Relaxed point defects in AlSi23C23N (Cm)

Each is one defect in a periodic cell, named by the atoms that it adds and removes. Nearby atoms may have rearranged, and its site needn't be the most stable one. Unless it was free, the lattice is the bulk crystal's, which may come from another functional.

One N vacancy (Al3C69N2Si69, charge -3), loosely relaxed in r2SCAN:
143
Lattice="10.6675 0 -0.0001 5.3338 9.2397 -0.0001 -0.0028 0 15.1097" pbc="T T T"
Si 2.531 1.527 0.034
Al 5.294 3.052 0.003
Al 10.639 6.179 0.004
Si 7.904 7.705 0.017
C 8.018 1.543 1.867
C 10.684 3.081 1.883
C 8.014 4.593 1.877
C 13.347 4.647 1.877
C 5.351 6.156 1.883
C 13.356 7.697 1.868
C 5.387 9.239 1.927
C 10.666 9.238 1.899
C 2.704 1.58 1.958
C 5.363 3.081 1.969
C 10.698 6.155 1.97
C 8.038 7.661 1.951
Si 1.806 0.001 2.506
Si 7.117 0 2.483
Si 9.824 1.514 2.483
Si 4.462 1.56 2.536
Si 1.797 3.092 2.51
Si 7.121 3.07 2.521
Si 4.468 4.618 2.509
Si 9.801 4.62 2.509
Si 7.133 6.148 2.508
Si 12.456 6.171 2.522
Si 4.492 7.725 2.485
Si 9.796 7.678 2.535
C 1.801 -0.001 4.427
C 7.123 0.001 4.393
C 4.458 1.533 4.437
C 9.784 1.546 4.4
C 7.13 3.075 4.419
C 12.447 3.093 4.413
C 4.445 4.624 4.413
C 9.78 4.616 4.414
C 7.113 6.148 4.412
C 12.464 6.166 4.42
C 4.451 7.693 4.401
C 9.791 7.707 4.437
Si 3.565 0 5.049
Si 8.903 0.001 5.012
Si 0.895 1.54 5.021
Si 6.233 1.537 5.034
Si 3.56 3.08 5.027
Si 8.901 3.076 5.035
Si 6.225 4.615 5.029
Si 11.56 4.626 5.031
Si 3.567 6.164 5.035
Si 8.893 6.161 5.027
Si 6.229 7.701 5.021
Si 11.565 7.706 5.033
C 3.558 0.001 6.939
C 8.886 0 6.914
C 6.225 1.537 6.929
C 11.551 1.546 6.917
C 3.553 3.081 6.924
C 8.886 3.08 6.926
C 6.219 4.614 6.922
C 11.553 4.628 6.922
C 8.888 6.159 6.925
C 14.22 6.16 6.928
C 6.218 7.696 6.918
C 11.558 7.704 6.929
Si 10.663 0.001 7.547
Si 5.333 0.002 7.57
Si 2.66 1.541 7.554
Si 7.999 1.54 7.557
Si 5.33 3.077 7.558
Si 10.661 3.09 7.551
Si 7.995 4.621 7.556
Si 13.328 4.621 7.555
Si 5.328 6.154 7.553
Si 10.664 6.164 7.56
Si 7.994 7.7 7.553
Si 13.333 7.702 7.558
C 10.654 0.001 9.436
C 2.651 1.544 9.436
C 7.987 1.539 9.45
C 10.647 3.099 9.434
C 7.983 4.624 9.446
C 13.317 4.616 9.446
C 5.314 6.143 9.435
C 7.985 7.697 9.434
C 13.321 7.702 9.449
C 5.321 0.001 9.464
C 5.319 3.074 9.452
C 10.654 6.168 9.454
Si 3.521 -0.001 10.087
Si 8.883 0 10.084
Si 6.207 1.539 10.097
Si 11.541 1.55 10.068
Si 3.537 3.074 10.086
Si 8.874 3.083 10.073
Si 6.208 4.612 10.086
Si 11.541 4.626 10.087
Si 8.871 6.165 10.085
Si 14.207 6.156 10.072
Si 6.208 7.69 10.065
Si 11.543 7.7 10.096
C 11.527 1.578 11.908
C 8.866 3.08 11.944
C 14.2 6.159 11.944
C 6.192 7.659 11.903
C 8.841 9.237 11.94
C 8.879 -0.001 11.961
C 6.196 1.539 11.993
C 3.532 3.078 11.961
C 6.207 4.599 11.979
C 11.539 4.642 11.98
C 8.868 6.162 11.961
C 11.533 7.699 11.99
Si 4.381 1.513 12.621
Si 9.784 1.545 12.6
Si 7.111 3.065 12.595
Si 12.42 3.082 12.6
Si 4.417 4.619 12.603
Si 9.75 4.617 12.603
Si 7.09 6.158 12.6
Si 12.446 6.171 12.593
Si 4.452 7.693 12.6
Si 9.721 7.723 12.62
Si 7.021 9.233 12.641
Si 12.438 9.239 12.601
C 9.797 1.56 14.445
N 7.179 3.023 14.441
C 9.741 4.562 14.447
C 4.41 4.674 14.447
N 12.52 6.213 14.443
C 4.48 7.682 14.444
C 4.336 1.47 14.462
C 12.428 3.182 14.472
C 7.095 6.06 14.472
C 9.7 7.754 14.459
C 12.43 9.238 14.479
Al 0.434 0.016 14.978
Si 8.076 1.504 15.08
Si 10.657 3.074 15.082
Si 2.689 4.645 15.089
Si 8.02 4.595 15.092
Si 5.325 6.162 15.082
Si 13.413 7.734 15.085
Si 10.593 9.235 15.099

One N vacancy (Al3C69N2Si69, charge -2, atomic moments summing to 0.4 μB), relaxed in r2SCAN:
143
Lattice="10.6675 0 -0.0001 5.3338 9.2397 -0.0001 -0.0028 0 15.1097" pbc="T T T"
Al 5.292 3.058 0.004
Al 10.652 6.175 0.003
Si 2.533 1.558 0.058
C 0.04 0.007 1.945
C 5.329 0.009 1.892
C 8.012 1.552 1.868
C 10.679 3.088 1.886
C 8.009 4.605 1.874
C 13.341 4.654 1.878
C 5.341 6.163 1.879
C 8.012 7.698 1.888
C 13.348 7.703 1.868
C 2.696 1.588 1.965
C 5.359 3.089 1.969
C 10.688 6.165 1.968
Si 1.796 0.018 2.516
Si 7.111 0.008 2.486
Si 9.811 1.529 2.496
Si 4.462 1.568 2.538
Si 7.116 3.08 2.525
Si 12.457 3.104 2.518
Si 4.462 4.624 2.512
Si 9.797 4.628 2.513
Si 7.12 6.165 2.489
Si 12.448 6.177 2.526
Si 4.479 7.724 2.495
Si 9.785 7.696 2.514
C 1.797 0.003 4.426
C 7.118 0.004 4.392
C 4.455 1.538 4.436
C 9.781 1.549 4.406
C 7.129 3.079 4.42
C 12.445 3.098 4.417
C 4.443 4.63 4.413
C 9.777 4.618 4.414
C 7.115 6.158 4.397
C 12.459 6.169 4.421
C 4.447 7.697 4.404
C 9.779 7.71 4.419
Si 3.563 0.004 5.048
Si 8.897 0.004 5.018
Si 0.893 1.544 5.026
Si 6.23 1.542 5.035
Si 3.559 3.085 5.032
Si 8.899 3.08 5.041
Si 6.225 4.62 5.024
Si 11.556 4.63 5.035
Si 3.562 6.167 5.038
Si 8.892 6.164 5.025
Si 6.227 7.704 5.021
Si 11.558 7.707 5.028
C 3.557 0 6.938
C 8.887 0 6.917
C 6.225 1.537 6.929
C 11.554 1.542 6.921
C 3.553 3.081 6.927
C 8.89 3.078 6.933
C 6.221 4.616 6.918
C 11.553 4.624 6.927
C 8.887 6.158 6.921
C 14.22 6.16 6.929
C 6.219 7.695 6.918
C 11.555 7.703 6.924
Si 10.665 -0.001 7.55
Si 5.333 0 7.566
Si 2.662 1.541 7.557
Si 7.998 1.538 7.559
Si 5.331 3.077 7.556
Si 10.666 3.082 7.561
Si 7.997 4.619 7.554
Si 13.33 4.621 7.557
Si 5.329 6.152 7.551
Si 10.664 6.162 7.557
Si 7.996 7.697 7.552
Si 13.332 7.702 7.555
C 2.656 1.537 9.443
C 7.989 4.616 9.446
C 13.322 4.613 9.449
C 5.32 6.137 9.436
C 7.989 7.69 9.436
C 13.325 7.697 9.447
C 15.993 9.234 9.442
C 7.989 1.533 9.452
C 5.323 3.069 9.451
C 10.66 3.08 9.456
C 10.658 6.159 9.453
C 10.66 9.234 9.462
Si 0.885 1.53 10.09
Si 6.211 1.534 10.094
Si 3.542 3.07 10.085
Si 8.878 3.075 10.074
Si 6.213 4.604 10.081
Si 11.548 4.62 10.088
Si 8.876 6.157 10.08
Si 14.212 6.152 10.069
Si 6.209 7.682 10.059
Si 11.55 7.693 10.089
Si 8.866 9.232 10.076
Si 14.218 9.234 10.082
C 8.874 3.072 11.946
C 14.207 6.153 11.944
C 6.192 7.646 11.907
C 8.862 9.226 11.936
C 0.883 1.531 11.963
C 6.2 1.533 11.994
C 3.537 3.072 11.963
C 6.212 4.587 11.975
C 11.546 4.628 11.984
C 8.874 6.155 11.958
C 11.547 7.689 11.983
C 14.215 9.234 11.961
Si 4.389 1.513 12.619
Si 9.782 1.536 12.602
Si 7.115 3.058 12.592
Si 12.431 3.072 12.609
Si 4.422 4.614 12.6
Si 9.756 4.611 12.6
Si 7.094 6.141 12.588
Si 12.454 6.163 12.59
Si 4.448 7.687 12.594
Si 9.745 7.709 12.604
Si 7.079 9.155 12.634
Si 12.441 9.234 12.598
C 9.781 1.579 14.446
N 7.175 3.035 14.442
C 9.739 4.569 14.446
C 4.408 4.678 14.446
N 12.526 6.213 14.442
C 4.482 7.692 14.444
C 9.724 7.752 14.444
C 7.094 0.005 14.477
C 4.329 1.474 14.462
C 12.425 3.186 14.479
C 7.092 6.063 14.463
Al 0.324 0.059 15.039
Si 7.936 7.684 15.041
Si 5.263 0.003 15.097
Si 8.059 1.517 15.086
Si 10.651 3.088 15.088
Si 8.019 4.594 15.092
Si 2.691 4.652 15.095
Si 5.32 6.162 15.082
Si 13.406 7.739 15.086

One C vacancy (Al3C68N3Si69, charge +2), relaxed in r2SCAN:
143
Lattice="10.6675 0 -0.0001 5.3338 9.2397 -0.0001 -0.0028 0 15.1097" pbc="T T T"
Si 5.322 -0.001 -0.001
Al 10.64 0 0.021
Si 2.678 1.551 0.001
Al 5.332 3.092 0.013
Si 2.695 4.616 -0.001
Al 10.667 6.146 0.013
Si 8.011 7.686 0.001
C 5.324 -0.001 1.881
C 2.658 1.526 1.871
C 7.993 1.551 1.874
C 10.658 3.08 1.886
C 7.992 4.606 1.873
C 13.325 4.632 1.875
C 5.325 6.158 1.886
C 7.992 7.712 1.872
C 13.327 7.687 1.873
C 0.006 0 1.971
C 5.335 3.074 1.964
C 10.669 6.165 1.963
Si 1.762 0 2.539
Si 7.103 -0.001 2.501
Si 4.447 1.543 2.525
Si 9.782 1.538 2.528
Si 7.098 3.078 2.538
Si 12.432 3.082 2.503
Si 4.447 4.616 2.526
Si 9.78 4.624 2.525
Si 7.099 6.157 2.503
Si 12.432 6.162 2.538
Si 4.449 7.702 2.527
Si 9.781 7.696 2.526
C 1.785 0.001 4.423
C 7.109 0 4.394
C 4.434 1.533 4.414
C 9.768 1.548 4.417
C 1.776 3.079 4.396
C 7.117 3.08 4.423
C 4.435 4.626 4.416
C 9.769 4.615 4.415
C 7.11 6.161 4.395
C 12.452 6.16 4.423
C 9.769 7.707 4.415
C 15.102 7.694 4.417
Si 3.554 0.001 5.038
Si 8.886 0.001 5.028
Si 6.218 1.54 5.026
Si 11.551 1.542 5.027
Si 3.552 3.081 5.026
Si 8.887 3.082 5.046
Si 6.218 4.622 5.027
Si 11.551 4.62 5.027
Si 3.555 6.161 5.046
Si 8.886 6.161 5.026
Si 6.218 7.7 5.027
Si 11.552 7.701 5.025
C 3.555 0.002 6.937
C 8.886 0.001 6.923
C 6.219 1.539 6.926
C 11.553 1.543 6.927
C 3.553 3.081 6.926
C 8.888 3.081 6.937
C 6.22 4.623 6.923
C 11.555 4.618 6.923
C 3.556 6.161 6.937
C 8.887 6.16 6.926
C 6.22 7.7 6.927
C 11.554 7.701 6.926
Si 5.335 0.001 7.535
Si 10.662 0.002 7.546
Si 2.662 1.545 7.532
Si 7.999 1.54 7.546
Si 5.333 3.085 7.544
Si 7.996 4.621 7.546
Si 13.33 4.623 7.547
Si 10.668 6.157 7.543
Si 7.997 7.698 7.53
Si 13.333 7.702 7.547
Si 10.665 3.083 7.554
Si 5.333 6.161 7.553
C 7.995 1.538 9.444
C 5.334 3.084 9.449
C 2.665 4.62 9.445
C 7.997 4.623 9.445
C 10.668 6.157 9.449
C 13.33 7.703 9.446
C 5.341 0 9.478
C 10.664 0.002 9.451
C 2.661 1.549 9.463
C 10.67 3.08 9.464
C 5.338 6.163 9.462
C 7.996 7.694 9.461
Si 3.55 0.001 9.922
Si 8.883 0.001 10.066
Si 11.546 1.535 10.071
Si 6.229 1.556 10.064
Si 3.561 3.094 10.059
Si 8.883 3.078 10.054
Si 6.227 4.62 10.071
Si 11.561 4.62 10.072
Si 8.895 6.147 10.057
Si 14.219 6.162 10.053
Si 6.213 7.706 10.069
Si 11.564 7.683 10.064
C 3.545 3.086 11.948
C 8.882 3.072 11.936
C 3.557 6.165 11.935
C 8.877 6.154 11.946
C 8.886 0.001 11.955
C 0.906 1.536 11.978
C 6.224 1.538 11.971
C 6.226 4.614 11.98
C 11.561 4.626 11.981
C 6.242 7.702 11.975
C 11.559 7.701 11.972
Si 1.72 0 12.617
Si 7.121 -0.001 12.598
Si 9.758 1.539 12.602
Si 4.497 1.667 12.639
Si 7.133 3.092 12.589
Si 12.445 3.087 12.6
Si 4.443 4.644 12.599
Si 9.776 4.598 12.6
Si 12.468 6.148 12.589
Si 7.111 6.152 12.599
Si 9.833 7.569 12.64
Si 15.094 7.703 12.602
C 4.395 1.467 14.431
C 9.743 1.594 14.442
N 7.171 3.076 14.436
C 9.741 4.567 14.44
C 4.407 4.672 14.44
N 12.506 6.161 14.436
C 4.411 7.645 14.442
C 9.727 7.772 14.429
N 7.182 9.238 14.429
C 12.433 3.082 14.473
C 7.099 6.156 14.472
C 12.435 9.239 14.471
Si 8.027 1.537 15.107
Si 10.634 3.079 15.107
Si 8.025 4.62 15.107
Si 5.3 6.159 15.107
Si 13.362 7.7 15.106

One C vacancy (Al3C68N3Si69, charge -2), loosely relaxed in r2SCAN:
143
Lattice="10.6675 0 -0.0001 5.3338 9.2397 -0.0001 -0.0028 0 15.1097" pbc="T T T"
Al 10.659 6.124 0.016
Si 8.018 7.686 0.005
Al 15.969 9.222 0.019
C 2.655 1.521 1.881
C 7.986 1.543 1.868
C 5.331 3.061 1.933
C 10.654 3.068 1.885
C 7.989 4.598 1.868
C 13.326 4.619 1.867
C 5.323 6.149 1.88
C 7.988 7.699 1.894
C 13.324 7.676 1.872
C 10.659 9.23 1.894
C 10.679 6.139 1.983
C 15.991 9.232 1.984
Si 4.444 1.535 2.512
Si 9.773 1.529 2.52
Si 7.087 3.072 2.517
Si 12.433 3.07 2.492
Si 4.45 4.601 2.501
Si 9.78 4.613 2.522
Si 12.435 6.146 2.533
Si 7.099 6.152 2.499
Si 4.445 7.694 2.522
Si 9.784 7.684 2.519
Si 7.092 9.234 2.536
Si 12.431 9.232 2.493
C 1.785 0.004 4.424
C 7.115 0.001 4.391
C 4.438 1.537 4.408
C 9.763 1.553 4.412
C 7.117 3.085 4.41
C 12.443 3.084 4.391
C 4.441 4.628 4.401
C 9.767 4.617 4.419
C 7.112 6.162 4.399
C 12.461 6.159 4.421
C 4.44 7.693 4.42
C 9.774 7.707 4.415
Si 3.558 0.006 5.046
Si 8.889 0.004 5.032
Si 6.22 1.546 5.024
Si 11.547 1.546 5.025
Si 3.558 3.086 5.023
Si 8.885 3.088 5.049
Si 6.22 4.625 5.031
Si 11.554 4.624 5.031
Si 3.562 6.161 5.05
Si 8.889 6.17 5.04
Si 6.226 7.706 5.04
Si 11.558 7.7 5.027
C 3.568 0.025 6.925
C 8.893 0.013 6.921
C 6.231 1.557 6.908
C 11.547 1.556 6.906
C 3.563 3.101 6.905
C 8.891 3.1 6.935
C 6.227 4.637 6.924
C 11.56 4.632 6.921
C 3.57 6.173 6.936
C 8.892 6.184 6.935
C 6.237 7.716 6.935
C 11.566 7.707 6.91
Si 5.353 0.014 7.548
Si 2.66 1.57 7.535
Si 10.673 0.017 7.558
Si 8.004 1.556 7.558
Si 5.337 3.092 7.556
Si 10.671 3.097 7.563
Si 2.673 4.634 7.558
Si 8.003 4.645 7.567
Si 5.349 6.18 7.574
Si 10.674 6.177 7.56
Si 8.02 7.742 7.588
Si 13.34 7.714 7.558
C 5.391 0.016 9.41
C 10.675 0.023 9.45
C 2.639 1.607 9.383
C 8.014 1.563 9.44
C 5.338 3.094 9.448
C 13.342 4.648 9.441
C 13.349 7.717 9.446
C 10.668 3.109 9.458
C 8.006 4.662 9.456
C 5.363 6.192 9.472
C 10.677 6.182 9.453
C 8.042 7.78 9.498
Si 8.897 0.019 10.078
Si 3.633 0.164 10.127
Si 6.235 1.547 10.09
Si 11.56 1.563 10.082
Si 3.545 3.091 10.081
Si 8.884 3.107 10.073
Si 6.23 4.629 10.089
Si 11.567 4.644 10.085
Si 3.571 6.176 10.073
Si 8.902 6.215 10.101
Si 11.573 7.715 10.09
Si 6.263 7.75 10.107
C 3.529 3.012 11.94
C 8.847 3.099 11.946
C 3.589 6.138 11.946
C 6.185 1.495 11.961
C 11.493 1.566 11.971
C 6.224 4.612 11.985
C 11.557 4.633 11.985
C 8.903 6.211 11.976
C 11.62 7.659 11.983
C 6.278 7.757 12
C 14.226 9.237 11.959
Si 4.142 1.068 12.397
Si 1.879 0.127 12.644
Si 9.743 1.555 12.581
Si 7.072 3.037 12.558
Si 1.778 3.066 12.571
Si 4.425 4.55 12.574
Si 9.76 4.641 12.593
Si 12.487 6.148 12.57
Si 7.128 6.18 12.59
Si 4.466 7.706 12.593
Si 12.44 9.234 12.572
Si 9.827 7.805 12.651
C 4.364 1.399 14.372
C 9.724 1.577 14.442
N 7.15 3.054 14.433
C 9.734 4.546 14.444
C 4.402 4.638 14.433
N 12.508 6.136 14.443
C 4.402 7.627 14.446
C 12.423 3.054 14.47
C 7.092 6.146 14.477
C 9.744 7.697 14.522
N 7.117 9.215 14.545
C 12.422 9.219 14.471
Al 5.278 2.997 15.045
Si 2.686 1.499 15.09
Si 8.005 1.521 15.084
Si 10.627 3.059 15.086
Si 2.687 4.587 15.084
Si 8.009 4.6 15.083
Si 5.294 6.131 15.082
Si 13.349 7.682 15.086
Si 10.61 9.218 15.093

One C vacancy (Al3C68N3Si69, charge -1, atomic moments summing to 0.4 μB), relaxed in r2SCAN:
143
Lattice="10.6675 0 -0.0001 5.3338 9.2397 -0.0001 -0.0028 0 15.1097" pbc="T T T"
Si 2.68 1.524 0.001
Al 15.968 9.236 0.025
C 2.656 1.53 1.887
C 7.987 1.547 1.87
C 5.332 3.07 1.949
C 10.655 3.075 1.887
C 7.988 4.602 1.867
C 13.323 4.628 1.87
C 5.322 6.154 1.883
C 7.992 7.705 1.878
C 13.325 7.684 1.868
C 10.654 9.233 1.878
C 10.671 6.155 1.961
C 15.995 9.237 1.985
Si 4.446 1.539 2.517
Si 9.776 1.534 2.525
Si 7.09 3.076 2.525
Si 12.433 3.078 2.5
Si 4.447 4.608 2.513
Si 9.778 4.621 2.516
Si 7.1 6.156 2.496
Si 12.43 6.157 2.529
Si 4.445 7.7 2.524
Si 9.781 7.692 2.517
Si 7.094 9.238 2.537
Si 12.43 9.236 2.491
C 1.788 0 4.424
C 7.115 0 4.389
C 4.44 1.533 4.411
C 9.769 1.551 4.417
C 7.12 3.084 4.414
C 12.444 3.082 4.396
C 4.437 4.625 4.41
C 9.77 4.616 4.413
C 7.112 6.161 4.395
C 12.457 6.157 4.417
C 9.773 7.706 4.412
C 15.106 7.692 4.418
Si 3.559 0.002 5.046
Si 8.891 0.003 5.032
Si 6.223 1.543 5.024
Si 11.554 1.542 5.033
Si 3.556 3.079 5.03
Si 8.889 3.084 5.048
Si 6.219 4.623 5.03
Si 11.554 4.621 5.03
Si 3.56 6.159 5.048
Si 8.889 6.165 5.034
Si 6.223 7.702 5.036
Si 11.558 7.699 5.024
C 3.57 0.007 6.929
C 8.894 0.005 6.923
C 0.892 1.545 6.922
C 6.231 1.548 6.91
C 3.56 3.083 6.921
C 8.895 3.088 6.934
C 6.226 4.628 6.923
C 11.561 4.622 6.921
C 3.568 6.162 6.936
C 8.893 6.169 6.928
C 6.235 7.706 6.93
C 11.567 7.699 6.91
Si 5.354 0.004 7.543
Si 0.007 0.007 7.559
Si 2.672 1.541 7.562
Si 8.003 1.546 7.556
Si 5.338 3.085 7.555
Si 10.674 3.085 7.563
Si 2.673 4.624 7.556
Si 8.003 4.629 7.557
Si 5.348 6.171 7.57
Si 10.674 6.166 7.552
Si 8.017 7.72 7.572
Si 13.342 7.704 7.553
C 2.672 1.545 9.447
C 8.007 1.546 9.446
C 2.674 4.631 9.444
C 8.004 4.63 9.444
C 10.676 6.167 9.448
C 13.353 7.702 9.441
C 10.733 9.239 9.413
C 0.009 0.01 9.454
C 5.337 3.085 9.451
C 10.676 3.091 9.462
C 5.363 6.181 9.473
C 8.036 7.73 9.475
Si 3.666 0.031 10.133
Si 8.897 0.006 10.075
Si 0.897 1.544 10.091
Si 6.227 1.54 10.083
Si 3.55 3.081 10.075
Si 8.885 3.085 10.068
Si 6.231 4.621 10.083
Si 11.566 4.632 10.081
Si 3.573 6.166 10.067
Si 8.896 6.17 10.077
Si 6.265 7.737 10.103
Si 11.583 7.697 10.073
C 3.521 3.077 11.945
C 8.84 3.073 11.943
C 3.585 6.161 11.943
C 8.88 0 11.958
C 6.141 1.5 11.975
C 11.499 1.571 11.977
C 6.219 4.617 11.984
C 11.551 4.639 11.983
C 8.887 6.14 11.95
C 11.601 7.667 11.97
C 6.304 7.776 12.002
Si 4.158 1.351 12.51
Si 9.791 7.704 12.537
Si 9.741 1.547 12.586
Si 7.068 3.051 12.571
Si 12.427 3.085 12.58
Si 4.43 4.601 12.585
Si 9.753 4.609 12.591
Si 7.126 6.179 12.588
Si 12.481 6.157 12.573
Si 4.472 7.723 12.595
Si 12.429 9.233 12.576
Si 1.898 0.168 12.675
C 4.377 1.445 14.408
C 9.725 1.588 14.443
N 7.151 3.065 14.436
C 9.733 4.556 14.441
C 4.401 4.659 14.439
N 12.504 6.152 14.437
C 15.073 7.641 14.444
C 9.726 7.744 14.427
C 12.422 3.071 14.474
C 7.093 6.155 14.473
N 7.125 9.239 14.541
C 12.422 9.229 14.467
Si 8.009 1.53 15.09
Al 5.296 3.041 15.08
Si 10.626 3.07 15.094
Si 2.684 4.605 15.092
Si 8.011 4.611 15.086
Si 5.296 6.149 15.09
Al 10.645 6.154 15.099
Si 8.01 7.7 15.099
Si 13.352 7.694 15.087
Si 10.617 9.23 15.079

One Al vacancy (Al2C69N3Si69, charge -3), relaxed in r2SCAN:
143
Lattice="10.6675 0 -0.0001 5.3338 9.2397 -0.0001 -0.0028 0 15.1097" pbc="T T T"
Al 5.332 3.082 0.004
Al 10.665 6.157 0.004
C 5.327 0 1.885
C 2.661 1.524 1.866
C 7.991 1.552 1.875
C 10.658 3.08 1.884
C 7.992 4.609 1.87
C 13.325 4.63 1.872
C 5.324 6.159 1.884
C 7.994 7.715 1.868
C 13.325 7.687 1.873
C 0 0 2.042
C 5.338 3.081 1.974
C 10.672 6.16 1.973
Si 1.716 0.001 2.496
Si 7.11 0 2.482
Si 4.44 1.543 2.506
Si 9.805 1.497 2.481
Si 7.103 3.075 2.521
Si 12.43 3.069 2.476
Si 4.45 4.625 2.508
Si 9.785 4.617 2.507
Si 7.096 6.172 2.476
Si 12.437 6.167 2.521
Si 4.471 7.744 2.479
Si 9.774 7.699 2.507
C 1.8 0.002 4.429
C 7.111 0.001 4.394
C 4.437 1.534 4.414
C 9.762 1.56 4.421
C 1.776 3.079 4.391
C 7.119 3.083 4.422
C 4.433 4.628 4.415
C 9.767 4.615 4.414
C 7.11 6.163 4.39
C 12.451 6.159 4.423
C 9.77 7.709 4.415
C 15.095 7.683 4.421
Si 3.552 0.003 5.046
Si 8.895 0.002 5.017
Si 6.22 1.541 5.021
Si 11.548 1.535 5.016
Si 3.552 3.081 5.021
Si 8.889 3.079 5.045
Si 6.218 4.625 5.02
Si 11.551 4.618 5.02
Si 8.886 6.163 5.021
Si 14.222 6.165 5.045
Si 6.214 7.709 5.015
Si 11.553 7.702 5.022
C 3.56 0.002 6.943
C 8.887 0.002 6.923
C 6.221 1.541 6.922
C 11.554 1.543 6.923
C 3.553 3.081 6.921
C 8.888 3.085 6.942
C 6.22 4.625 6.921
C 11.554 4.618 6.92
C 3.554 6.159 6.941
C 8.886 6.163 6.921
C 6.221 7.7 6.922
C 11.554 7.703 6.922
Si 5.336 0.003 7.564
Si 10.666 0.002 7.556
Si 2.663 1.543 7.558
Si 7.999 1.541 7.557
Si 5.332 3.083 7.553
Si 10.668 3.081 7.564
Si 7.997 4.625 7.557
Si 13.33 4.62 7.556
Si 5.334 6.164 7.563
Si 10.666 6.162 7.553
Si 7.997 7.702 7.557
Si 13.332 7.704 7.557
C 2.664 1.544 9.448
C 7.999 1.54 9.446
C 2.663 4.617 9.443
C 7.996 4.628 9.444
C 7.997 7.701 9.447
C 13.332 7.704 9.446
C -0.001 0.002 9.453
C 5.341 0.002 9.462
C 5.334 3.082 9.451
C 10.671 3.08 9.463
C 5.337 6.164 9.463
C 10.667 6.161 9.451
Si 3.553 0.002 10.078
Si 8.889 0.002 10.094
Si 0.89 1.534 10.104
Si 6.23 1.546 10.093
Si 3.552 3.08 10.085
Si 8.884 3.083 10.078
Si 6.225 4.62 10.092
Si 11.559 4.622 10.091
Si 8.886 6.163 10.085
Si 14.218 6.16 10.078
Si 6.225 7.709 10.104
Si 11.563 7.697 10.092
C 3.554 0.002 11.933
C 8.887 3.082 11.933
C 3.553 6.16 11.933
C 8.888 0.001 11.958
C 0.894 1.529 11.988
C 6.232 1.55 11.986
C 3.554 3.079 11.96
C 6.226 4.616 11.983
C 11.56 4.626 11.983
C 8.888 6.163 11.96
C 6.227 7.714 11.988
C 11.564 7.692 11.985
Si 1.788 0.001 12.648
Si 7.129 0 12.606
Si 4.438 1.531 12.608
Si 1.776 3.07 12.603
Si 7.137 3.084 12.6
Si 4.432 4.63 12.607
Si 9.766 4.611 12.607
Si 7.11 6.171 12.604
Si 12.47 6.157 12.6
Si 9.77 7.71 12.608
Si 9.775 1.527 12.658
Si 15.108 7.714 12.657
N 1.981 0 14.395
C 9.715 1.629 14.431
N 7.155 3.102 14.442
C 9.749 4.576 14.45
C 4.413 4.665 14.45
N 12.487 6.134 14.442
C 15.049 7.611 14.43
C 4.426 1.497 14.45
C 12.435 3.07 14.475
C 7.101 6.169 14.475
C 9.756 7.743 14.451
C 12.435 9.238 14.476
Si 5.31 0 15.086
Si 2.662 1.492 15.076
Si 8.088 1.51 15.091
Si 10.617 3.026 15.083
Si 2.688 4.611 15.085
Si 8.023 4.625 15.085
Si 5.283 6.212 15.083
Si 7.995 7.747 15.077
Si 13.421 7.728 15.089
